Relaxed structures: Pm-3m PrB6(111) on P-3m1 Ni2In3(10-10)

3 cells of PrB6(111) on 4 of Ni2In3(10-10), with [2-1-1] along [2-42-3]; the film is strained by +3.9% and −0.2% in the plane and −1.2% along its normal. The learned potential PET-MAD placed the film on the substrate, for up to three pairs of terminations. DFT then relaxed up to 6 Å on each side of the interface, with the rest of the substrate held and the rest of the film rigid, and the same atoms of each slab alone.

The interface (90 B, 48 In, 32 Ni and 15 Pr atoms), relaxed in r2SCAN+rVV10:
185
Lattice="8.7541 5.2639 0 -8.7541 5.2639 0 0 0 40.32" pbc="T T F"
In -6.562 4.986 7.208
In -2.185 4.986 7.208
In 2.193 4.986 7.208
In 6.57 4.986 7.208
In -0.002 1.887 8.364
In -4.379 7.151 8.364
In -0.002 7.151 8.364
In 4.375 7.151 8.364
Ni -4.374 4.534 8.487
Ni 0.003 4.534 8.487
Ni 4.38 4.534 8.487
Ni 0.003 9.798 8.487
Ni -6.565 5.997 9.748
Ni -2.188 5.997 9.748
Ni 2.189 5.997 9.748
Ni 6.566 5.997 9.748
In -2.188 3.366 9.804
In 2.189 3.366 9.804
In -2.188 8.63 9.804
In 2.189 8.63 9.804
In 0.001 0.034 11.001
In -4.377 5.298 11.001
In 0.001 5.298 11.001
In 4.378 5.298 11.001
In -2.19 1.847 12.292
In 2.187 1.847 12.292
Ni -6.564 4.503 12.284
Ni -2.187 4.503 12.284
Ni 2.19 4.503 12.284
Ni 6.567 4.503 12.284
In -2.19 7.111 12.292
In 2.187 7.111 12.292
Ni 0 0.744 13.529
In -4.377 3.402 13.529
In 0 3.402 13.529
In 4.377 3.402 13.529
Ni -4.377 6.008 13.529
Ni 0 6.008 13.529
Ni 4.377 6.008 13.529
In 0 8.666 13.529
In -6.566 5.264 14.792
In -2.188 5.264 14.792
In 2.188 5.264 14.792
In 6.566 5.264 14.792
In 0 1.862 16.056
Ni -4.377 4.52 16.056
Ni 0 4.52 16.056
Ni 4.377 4.52 16.056
In -4.377 7.126 16.056
In 0 7.126 16.056
In 4.377 7.126 16.056
Ni 0 9.784 16.056
In -2.189 3.455 17.192
Ni 6.565 5.99 17.228
In 2.194 3.37 17.347
Ni -6.614 5.988 17.302
Ni 2.237 5.988 17.302
Ni -2.189 6.053 17.317
In 2.183 8.635 17.347
In -2.189 8.653 17.355
In -4.417 5.348 18.547
In 0.04 5.348 18.546
In 4.451 5.209 18.634
In -0.075 10.473 18.633
In -2.189 1.86 19.54
Ni -2.188 4.524 19.614
Ni -6.561 4.441 19.752
Ni 2.183 4.441 19.753
In 1.987 1.744 19.926
In -2.189 7.023 19.941
In 2.386 7.008 19.926
In -4.184 3.446 20.909
In -0.195 3.446 20.911
Ni 6.565 4.134 20.986
In 4.147 3.355 21.062
Ni -4.63 5.923 21.117
Ni 0.24 5.927 21.114
In 0.229 8.622 21.063
Ni -0.576 0.804 21.2
Ni 4.953 6.068 21.201
B 5.688 4.885 22.747
B 7.444 4.885 22.746
B 6.566 6.414 22.68
B -4.248 4.9 22.933
B -0.127 4.9 22.932
B -5.934 4.961 22.943
B 1.559 4.961 22.942
B -5.082 6.397 23.022
B 0.708 6.398 23.019
Pr -2.187 6.934 23.3
Pr 0.908 1.776 23.476
Pr 3.472 7.043 23.477
B -2.188 2.537 23.725
B 3.668 2.598 23.821
B -3.053 4.093 23.763
B -1.321 4.093 23.764
B 2.782 4.14 23.754
B 4.568 4.151 23.797
B 0.711 7.862 23.819
B -0.189 9.415 23.796
B 1.597 9.404 23.754
B -3.073 3.045 25.189
B -1.302 3.045 25.189
B 2.783 3.126 25.239
B 4.544 3.12 25.233
B -2.188 4.582 25.24
B 3.65 4.659 25.231
B -0.165 8.384 25.232
B 1.596 8.389 25.239
B 0.729 9.922 25.23
Pr 6.566 5.355 25.566
Pr -5.053 5.299 25.671
Pr 0.677 5.299 25.671
B -2.188 6.033 26.146
B 0.744 0.799 26.161
B -0.142 2.331 26.16
B 1.624 2.355 26.18
B 3.635 6.063 26.161
B -3.063 7.6 26.161
B -1.312 7.6 26.16
B 2.755 7.619 26.18
B 4.52 7.595 26.16
B -0.148 1.295 27.589
B 1.617 1.298 27.594
B 0.726 2.842 27.607
B -3.069 6.552 27.583
B -1.305 6.552 27.583
B 2.763 6.562 27.594
B 4.529 6.559 27.588
B -2.188 8.095 27.6
B 3.652 8.106 27.607
Pr -2.187 3.555 28.034
Pr 3.649 3.555 28.034
Pr 0.731 8.819 28.034
B -5.106 4.261 28.528
B 0.73 4.261 28.528
B 6.566 4.261 28.528
B -5.981 5.808 28.539
B -4.229 5.808 28.54
B -0.145 5.808 28.539
B 1.607 5.808 28.54
B 5.691 5.808 28.539
B 7.443 5.808 28.54
B -5.988 4.767 29.973
B -4.225 4.766 29.974
B -0.152 4.767 29.973
B 1.611 4.766 29.974
B 5.684 4.767 29.973
B 7.447 4.766 29.974
B -5.106 6.32 29.979
B 0.73 6.32 29.979
B 6.566 6.32 29.979
Pr 0.736 1.815 30.36
Pr -2.182 7.079 30.36
Pr 3.654 7.079 30.36
B -2.188 2.488 30.919
B 3.649 2.488 30.919
B -3.055 4.015 30.939
B -1.32 4.016 30.937
B 2.781 4.015 30.939
B 4.516 4.016 30.937
B 0.73 7.752 30.919
B -0.137 9.279 30.939
B 1.598 9.28 30.937
B -3.051 2.98 32.409
B -1.321 2.981 32.407
B 2.785 2.98 32.409
B 4.515 2.981 32.407
B -2.187 4.497 32.421
B 3.649 4.497 32.421
B -0.133 8.244 32.409
B 1.597 8.245 32.407
B 0.731 9.761 32.421
Pr -5.109 5.307 32.702
Pr 0.727 5.307 32.702
Pr 6.563 5.307 32.702
B 0.729 0.751 33.107
B -0.076 2.162 33.101
B 1.539 2.158 33.101
B -2.189 6.015 33.107
B 3.647 6.015 33.107
B -2.994 7.426 33.101
B -1.379 7.422 33.101
B 2.842 7.426 33.101
B 4.457 7.422 33.101

The strained slab of Pm-3m PrB6(111) alone (90 B and 15 Pr atoms), relaxed in r2SCAN+rVV10:
105
Lattice="8.7541 5.2639 0 -8.7541 5.2639 0 0 0 24" pbc="T T F"
B -5.923 4.967 6.973
B -4.29 4.968 6.973
B -0.087 4.967 6.973
B 1.547 4.968 6.973
B 5.749 4.967 6.973
B 7.383 4.968 6.973
B -5.107 6.375 6.982
B 0.73 6.376 6.982
B 6.566 6.376 6.982
Pr 0.728 1.815 7.436
Pr -2.19 7.079 7.436
Pr 3.646 7.08 7.436
B -2.189 2.62 7.689
B 3.647 2.62 7.689
B -3.063 4.15 7.703
B -1.314 4.15 7.704
B 2.773 4.15 7.703
B 4.522 4.15 7.703
B 0.729 7.884 7.689
B -0.145 9.414 7.703
B 1.605 9.414 7.703
B -3.069 3.104 9.152
B -1.309 3.103 9.153
B 2.767 3.104 9.152
B 4.527 3.103 9.152
B -2.188 4.645 9.178
B 3.648 4.645 9.178
B -0.151 8.367 9.152
B 1.609 8.367 9.152
B 0.73 9.909 9.178
Pr -5.106 5.305 9.717
Pr 0.73 5.305 9.717
Pr 6.566 5.305 9.717
B 0.729 0.798 10.106
B -0.155 2.351 10.11
B 1.614 2.352 10.11
B -2.189 6.062 10.106
B 3.647 6.062 10.106
B -3.074 7.615 10.11
B -1.304 7.615 10.11
B 2.763 7.615 10.11
B 4.532 7.616 10.11
B -0.151 1.309 11.542
B 1.611 1.309 11.541
B -3.07 6.573 11.542
B -1.307 6.573 11.541
B 2.767 6.573 11.542
B 4.529 6.573 11.541
B 0.729 2.854 11.554
B -2.189 8.118 11.554
B 3.647 8.118 11.553
Pr -2.189 3.568 11.985
Pr 3.647 3.568 11.985
Pr 0.729 8.832 11.985
B -5.108 4.275 12.479
B 0.729 4.275 12.479
B 6.565 4.275 12.479
B -5.982 5.822 12.491
B -4.23 5.822 12.491
B -0.146 5.822 12.491
B 1.606 5.822 12.491
B 5.69 5.822 12.491
B 7.442 5.822 12.491
B -5.989 4.781 13.924
B -4.226 4.78 13.925
B -0.153 4.781 13.924
B 1.61 4.78 13.925
B 5.683 4.781 13.924
B 7.446 4.78 13.925
B -5.107 6.333 13.93
B 0.729 6.333 13.93
B 6.565 6.333 13.93
Pr 0.734 1.829 14.311
Pr -2.184 7.093 14.311
Pr 3.653 7.093 14.311
B -2.189 2.502 14.87
B 3.647 2.502 14.87
B -3.057 4.029 14.89
B -1.322 4.03 14.888
B 2.78 4.029 14.89
B 4.515 4.03 14.888
B 0.729 7.766 14.87
B -0.139 9.293 14.89
B 1.596 9.294 14.888
B -3.052 2.994 16.36
B -1.322 2.995 16.358
B 2.784 2.994 16.36
B 4.514 2.995 16.358
B -2.188 4.51 16.373
B 3.648 4.51 16.373
B -0.134 8.258 16.36
B 1.596 8.259 16.358
B 0.73 9.774 16.373
Pr -5.111 5.321 16.654
Pr 0.725 5.321 16.654
Pr 6.561 5.321 16.654
B 0.728 0.765 17.058
B -0.077 2.176 17.053
B 1.538 2.172 17.052
B -2.19 6.029 17.058
B 3.646 6.029 17.058
B -2.995 7.44 17.053
B -1.38 7.436 17.052
B 2.841 7.44 17.053
B 4.456 7.436 17.052

The interface (90 B, 48 In, 32 Ni and 15 Pr atoms), relaxed in r2SCAN+rVV10:
185
Lattice="8.7541 5.2639 0 -8.7541 5.2639 0 0 0 40.32" pbc="T T F"
In -2.189 1.731 7.223
In 2.188 1.731 7.223
In -2.189 6.995 7.223
In 2.188 6.995 7.223
Ni -6.563 4.425 7.466
Ni -2.186 4.425 7.466
Ni 2.191 4.425 7.466
Ni 6.568 4.425 7.466
In -4.376 3.393 8.334
In 0.001 3.393 8.334
In 4.378 3.393 8.334
In 0.001 8.656 8.334
Ni -0.002 0.707 8.453
Ni -4.379 5.971 8.453
Ni -0.002 5.971 8.453
Ni 4.375 5.971 8.453
In -6.565 5.263 9.809
In -2.188 5.263 9.809
In 2.189 5.263 9.809
In 6.566 5.263 9.809
In -0.001 1.867 10.956
Ni -4.375 4.497 11.035
Ni 0.002 4.497 11.035
Ni 4.379 4.497 11.035
In -4.378 7.131 10.956
In -0.001 7.131 10.956
In 4.376 7.131 10.956
Ni 0.002 9.76 11.035
In -2.188 3.402 12.276
In 2.188 3.402 12.276
Ni -6.566 6.008 12.276
Ni -2.188 6.008 12.276
Ni 2.188 6.008 12.276
Ni 6.566 6.008 12.276
In -2.188 8.666 12.276
In 2.188 8.666 12.276
In 0 0 13.54
In -4.377 5.264 13.54
In 0 5.264 13.54
In 4.377 5.264 13.54
In -2.188 1.862 14.803
In 2.188 1.862 14.803
Ni -6.566 4.52 14.803
Ni -2.188 4.52 14.803
Ni 2.188 4.52 14.803
Ni 6.566 4.52 14.803
In -2.189 7.126 14.803
In 2.189 7.126 14.803
Ni -0.001 5.997 16.021
In 0 8.679 16.009
Ni -0.005 0.746 16.06
In -4.369 3.397 16.07
In 0 3.414 16.075
In 4.365 3.398 16.074
Ni -4.353 5.995 16.057
Ni 4.348 5.994 16.057
In -6.554 5.22 17.299
In 6.544 5.217 17.306
In -2.166 5.216 17.367
In 2.157 5.22 17.37
In -0.017 7.143 18.456
Ni -0.005 9.752 18.517
In -0.011 1.884 18.556
Ni -4.348 4.514 18.577
Ni 4.332 4.518 18.59
In -4.442 7.15 18.591
In 4.433 7.15 18.589
Ni -0.003 4.545 18.806
Ni -6.606 5.981 19.721
Ni 6.584 5.981 19.733
Ni -2.211 6.009 19.828
Ni 2.191 6.012 19.832
In -2.2 8.617 19.924
In 2.179 8.617 19.901
In -2.112 3.346 20.148
In 2.093 3.339 20.156
In -4.458 5.306 21.025
In 4.435 5.322 21.043
In -0.008 10.505 20.96
In -0.011 5.857 21.18
B -3.015 2.688 22.927
B 2.835 2.687 22.914
B -3.872 4.114 22.984
B -2.17 4.105 22.954
B 1.991 4.108 22.951
B 3.692 4.119 22.97
B -0.085 7.971 22.972
B -0.939 9.384 22.97
B 0.77 9.38 22.981
Pr -2.933 7.302 23.318
Pr 2.769 7.293 23.308
Pr -0.099 2.132 23.429
B -5.937 6.473 23.722
B 5.761 6.472 23.725
B -5.056 4.935 23.809
B -0.979 4.933 23.761
B 0.799 4.931 23.761
B 4.878 4.933 23.804
B -6.806 4.953 23.787
B 6.634 4.953 23.782
B -0.091 6.498 23.761
B -0.091 4.463 25.229
B -6.811 6.02 25.208
B -5.049 6.026 25.195
B -0.978 5.995 25.192
B 0.801 5.996 25.189
B 4.872 6.022 25.193
B 6.635 6.016 25.209
B -5.951 4.484 25.264
B 5.777 4.479 25.258
Pr 2.871 3.806 25.642
Pr -3.05 3.81 25.652
Pr -0.085 9.062 25.673
B 0.794 1.512 26.149
B -3.889 6.775 26.14
B -2.124 6.765 26.14
B 1.947 6.766 26.138
B 3.712 6.773 26.138
B -2.996 8.318 26.15
B -0.973 1.512 26.15
B -0.089 3.056 26.15
B 2.82 8.319 26.151
B -0.089 0.998 27.585
B -0.972 2.546 27.578
B 0.795 2.546 27.577
B -3.008 6.256 27.58
B 2.83 6.255 27.579
B -3.887 7.806 27.575
B -2.12 7.8 27.576
B 1.944 7.799 27.577
B 3.71 7.804 27.575
Pr -5.925 5.548 28.02
Pr -0.089 5.548 28.02
Pr 5.747 5.548 28.02
B -3.882 3.294 28.525
B -2.13 3.294 28.526
B 1.954 3.294 28.525
B 3.706 3.294 28.526
B -3.008 4.841 28.514
B 2.828 4.841 28.514
B -0.964 8.558 28.525
B 0.788 8.558 28.526
B -0.09 10.105 28.514
B -3.008 2.782 29.964
B 2.829 2.782 29.964
B -3.89 4.335 29.959
B -2.127 4.336 29.96
B 1.946 4.335 29.959
B 3.709 4.336 29.96
B -0.09 8.046 29.964
B -0.972 9.599 29.959
B 0.791 9.6 29.96
Pr -0.084 2.023 30.346
Pr -3.002 7.287 30.346
Pr 2.834 7.287 30.346
B -6.793 5.087 30.925
B -5.058 5.086 30.923
B -0.957 5.087 30.925
B 0.778 5.086 30.923
B 4.879 5.087 30.925
B 6.614 5.086 30.923
B -5.925 6.614 30.905
B -0.089 6.614 30.905
B 5.747 6.614 30.905
B -5.925 4.606 32.407
B -0.089 4.606 32.407
B 5.748 4.606 32.407
B -6.788 6.122 32.395
B -5.058 6.121 32.393
B -0.952 6.122 32.395
B 0.778 6.121 32.393
B 4.884 6.122 32.395
B 6.614 6.121 32.393
Pr -3.011 3.795 32.688
Pr 2.825 3.795 32.688
Pr -0.093 9.059 32.688
B -0.896 1.676 33.087
B 0.719 1.68 33.087
B -0.091 3.087 33.093
B -3.814 6.94 33.087
B -2.199 6.944 33.087
B 2.022 6.94 33.087
B 3.637 6.944 33.087
B -3.009 8.351 33.093
B 2.827 8.351 33.093
